Relaxed structures from a DFT study of an O vacancy in a stack of monoclinic HfO2(001) between TaC(001) electrodes

They can include metastable forms and reference structures, such as a clean host or a free molecule. Learned potentials proposed many of the starting structures, and made any amorphous part.

A periodic cell (C65Hf60O119Ta65, net moment 1 μB), relaxed in HSE06:
309
Lattice="11.465 0 0 0.1213 11.555 0 0.0955 0.932 28.1631" pbc="T T T"
C 3.832 3.571 0.026
Ta 3.369 5.789 0.046
Ta 5.171 8.589 0.039
Ta 9.765 9.38 0.024
Ta 2.6 10.202 0.027
C 9.171 0.064 0.052
Ta 11.304 0.485 0.052
Ta 4.354 1.318 0.093
Ta 8.722 2.323 0.068
Ta 1.643 3.214 0.081
Ta 6.065 3.956 0.087
Ta 7.945 6.651 0.057
Ta 0.847 7.582 0.082
C 4.858 10.708 0.102
Ta 7.118 11.22 0.098
Ta 10.5 4.975 0.181
Ta 5.633 6.26 2.142
C 11.349 0.495 2.222
Ta 2.092 0.938 2.175
C 4.301 1.366 2.249
Ta 6.517 1.826 2.176
C 8.718 2.275 2.238
Ta 10.905 2.674 2.202
C 1.658 3.152 2.233
Ta 3.874 3.591 2.243
C 6.069 4.043 2.24
C 10.497 4.939 2.23
Ta 1.29 5.358 2.247
C 3.456 5.818 2.204
C 7.861 6.718 2.209
Ta 10.076 7.208 2.249
C 0.834 7.597 2.226
Ta 3.042 8.049 2.21
C 5.257 8.494 2.206
Ta 7.491 8.921 2.178
C 9.678 9.386 2.212
Ta 0.402 9.858 2.229
C 2.629 10.263 2.216
C 7.061 11.153 2.241
Ta 8.242 4.524 2.265
Ta 4.838 10.701 2.272
Ta 9.286 11.57 2.254
Ta 11.354 0.525 4.44
C 2.084 0.936 4.427
Ta 4.309 1.359 4.44
C 6.504 1.826 4.44
Ta 8.71 2.284 4.447
Ta 1.631 3.157 4.44
C 3.866 3.598 4.436
Ta 6.09 4.041 4.427
C 8.293 4.495 4.434
Ta 10.501 4.929 4.438
C 1.241 5.373 4.449
Ta 3.47 5.844 4.42
C 5.657 6.267 4.419
Ta 7.848 6.717 4.437
C 3.042 8.036 4.413
C 7.469 8.932 4.435
C 0.423 9.833 4.428
C 4.835 10.708 4.439
Ta 7.054 11.165 4.441
C 9.265 11.613 4.442
C 10.923 2.717 4.464
C 10.083 7.163 4.46
Ta 0.848 7.582 4.454
Ta 5.244 8.492 4.451
Ta 9.691 9.376 4.451
Ta 2.607 10.247 4.451
C 4.292 1.377 6.639
C 8.711 2.277 6.644
Ta 3.838 3.606 6.628
C 6.072 4.045 6.631
Ta 8.298 4.51 6.606
C 7.87 6.711 6.635
Ta 3.05 8.002 6.61
C 9.672 9.392 6.644
Ta 0.368 9.831 6.62
C 2.628 10.26 6.642
Ta 4.886 10.715 6.608
C 7.057 11.169 6.629
Ta 9.249 11.59 6.635
C 11.352 0.498 6.673
Ta 2.113 0.988 6.657
Ta 6.476 1.837 6.692
C 1.658 3.16 6.685
C 10.498 4.946 6.672
Ta 1.256 5.339 6.655
C 3.451 5.816 6.658
Ta 5.669 6.256 6.7
Ta 10.045 7.177 6.694
C 0.819 7.594 6.656
C 5.259 8.491 6.655
Ta 7.498 8.948 6.71
Ta 10.926 2.721 6.762
Ta 2.612 10.183 8.691
Ta 11.418 0.502 8.817
Ta 4.243 1.296 8.801
Ta 8.704 2.295 8.784
C 3.846 3.595 8.832
Ta 6.04 3.986 8.786
C 8.277 4.489 8.808
Ta 10.505 4.919 8.837
Ta 7.851 6.568 8.794
Ta 0.861 7.601 8.801
C 3.029 8.021 8.836
Ta 5.198 8.565 8.785
Ta 9.752 9.514 8.798
C 0.449 9.832 8.845
Ta 7.06 11.261 8.776
C 2.135 0.936 8.898
C 6.471 1.842 8.902
Ta 1.693 3.196 8.878
C 1.238 5.381 8.932
Ta 3.427 5.854 8.85
C 5.654 6.241 8.944
C 7.496 9.013 8.943
C 4.821 10.692 8.882
C 9.288 11.634 8.874
C 10.007 7.149 8.978
C 10.898 2.713 9.131
O 4.387 1.448 10.92
O 8.386 2.433 10.944
O 7.804 6.509 10.889
O 0.291 7.693 10.893
O 5.691 8.402 10.936
O 3.707 5.663 11.026
O 9.675 9.671 10.992
O 7.063 11.372 11.018
O 0.92 11.693 10.982
Hf 6.39 1.87 11.094
O 1.751 2.976 11.108
O 6.038 4.002 11.079
Hf 5.775 6.026 11.105
Hf 7.546 9.447 11.131
O 10.295 5.046 11.234
Hf 9.79 7 11.287
O 2.971 8.727 11.296
Hf 10.156 3.009 11.39
Hf 2.537 1.072 11.631
Hf 10.955 10.861 12.007
Hf 2.696 4.389 12.238
Hf 1.554 7.945 12.317
O 10.268 1.191 12.401
Hf 4.519 9.116 12.419
O 8.442 8.236 12.544
O 3.609 10.931 12.619
O 1.722 6.034 12.81
O 3.265 2.521 13.189
O 5.439 7.237 13.214
O 0.796 9.66 13.175
O 6.409 9.82 13.311
O 1.509 0.674 13.504
O 6.019 1.572 13.534
O 9.235 3.173 13.473
O 11.069 7.334 13.523
O 4.212 4.849 13.644
O 1.085 3.902 13.797
O 8.138 6.08 13.933
O 3.231 8.495 13.914
O 10.168 10.8 13.935
Hf 7.333 7.872 14.169
Hf 9.555 1.278 14.346
Hf 4.936 3.109 14.415
Hf 2.481 10.577 14.365
Hf 0.451 5.746 14.501
Hf 6.275 11.363 14.7
Hf 1.703 2.261 14.772
Hf 4.152 6.665 14.828
Hf 10.849 9.052 14.826
Hf 8.517 4.444 14.877
O 11.194 1.825 15.23
O 6.565 4.003 15.22
O 8.896 8.64 15.247
O 4.314 11.09 15.169
O 2.11 6.356 15.339
O 8.162 11.801 15.474
O 10.475 4.785 15.708
O 3.581 2.495 15.788
O 5.992 7.048 15.799
O 1.297 9.435 15.77
O 8.919 2.584 16.079
O 6.62 9.648 16.055
O 2.095 11.893 16.052
O 4.355 5.014 16.238
O 11.298 7.228 16.151
O 5.802 1.067 16.425
O 1.319 3.325 16.601
O 3.696 7.891 16.552
O 10.495 10.148 16.604
O 8.23 5.466 16.734
Hf 3.844 0.59 17.008
Hf 10.777 2.927 17.031
Hf 8.497 9.784 16.975
Hf 6.216 5.228 17.103
Hf 1.714 7.551 17.057
Hf 7.545 1.614 17.333
Hf 5.404 8.547 17.408
Hf 0.788 10.841 17.413
Hf 3.048 3.971 17.486
Hf 9.952 6.249 17.473
O 11.214 1.09 17.778
O 8.976 8.012 17.841
O 4.477 10.364 17.816
O 6.682 3.403 17.872
O 2.167 5.789 17.933
O 8.563 11.499 18.243
O 3.89 2.229 18.375
O 10.846 4.559 18.4
O 1.722 9.172 18.409
O 6.278 6.854 18.452
O 2.482 11.713 18.601
O 9.296 2.501 18.67
O 7.073 9.413 18.676
O 4.779 4.77 18.824
O 0.17 7.119 18.779
O 6.492 1.26 19.174
O 4.316 8.217 19.226
O 1.986 3.65 19.28
O 11.255 10.546 19.261
O 8.931 5.941 19.365
Hf 10.134 0.77 19.59
Hf 3.367 10.019 19.609
Hf 5.66 3.074 19.693
Hf 1.093 5.458 19.714
Hf 7.949 7.734 19.701
Hf 2.376 1.776 19.983
Hf 7.116 11.042 20.033
Hf 9.377 4.105 20.064
Hf 4.836 6.466 20.139
Hf 0.193 8.754 20.14
O 0.37 1.522 20.383
O 9.661 8.523 20.423
O 5.111 10.714 20.451
O 7.394 3.699 20.558
O 2.842 6.1 20.551
O 8.979 11.288 20.887
O 4.27 2.096 20.959
O 11.249 4.397 21.03
O 6.721 6.683 21.103
O 2.109 9.035 21.074
O 2.793 11.495 21.144
O 9.593 2.211 21.284
O 7.37 9.196 21.303
O 0.597 6.834 21.425
O 5.189 4.506 21.501
O 2.005 2.773 21.837
O 4.441 7.626 21.851
O 6.735 12.226 21.881
O 9.052 4.934 22.028
O 11.28 9.731 21.991
Hf 4.711 11.803 22.161
Hf 11.472 2.491 22.287
Hf 2.495 7.223 22.338
Hf 9.23 9.498 22.288
Hf 7.086 4.786 22.385
Hf 3.673 3.494 22.55
Hf 8.3 1.471 22.667
Hf 1.592 10.577 22.689
Hf 10.83 5.718 22.762
O 9.666 7.454 22.837
Hf 6.153 8.207 22.822
O 3.164 5.443 23.117
O 0.556 12.275 23.076
O 5.366 10.156 23.219
O 7.196 3.054 23.487
O 9.167 11.312 23.463
O 0.271 4.033 23.637
O 3.289 11.496 23.611
O 6.936 6.37 23.749
O 2.463 8.892 23.762
O 9.948 2.163 23.921
O 7.886 9.004 23.908
O 1.098 6.652 24.092
O 3.049 3.294 24.439
O 4.972 8.021 24.464
O 0.577 10.329 24.585
O 9.894 5.398 24.688
Hf 8.831 7.129 24.684
Hf 4.06 9.95 24.811
Hf 10.702 11.792 24.819
Hf 2.341 5.177 24.982
Hf 0.735 8.434 25.177
O 10.352 8.16 25.292
Hf 10.63 3.537 25.514
O 0.119 1.608 25.931
Hf 2.615 1.785 25.914
Hf 5.665 6.71 25.879
Hf 7.596 10.162 25.898
Hf 6.641 2.703 25.953
O 6.166 4.779 26.017
O 3.609 6.322 25.976
O 7.208 12.173 25.958
O 4.592 2.154 26.115
O 8.733 3.142 26.109
O 1.251 3.975 26.116
O 7.559 7.773 26.115
O 5.557 9.877 26.106
O 9.603 10.646 26.062
O 2.979 11.331 26.077
C 2.222 1.871 28.071
C 6.623 2.742 28.124
C 10.968 3.655 28.09
C 1.305 6.292 28.108
C 5.717 7.143 28.067
C 3.153 8.969 28.053
C 7.573 9.909 28.094
C 0.527 10.763 28.11
C 8.403 5.454 28.153
C 10.168 8.093 28.156
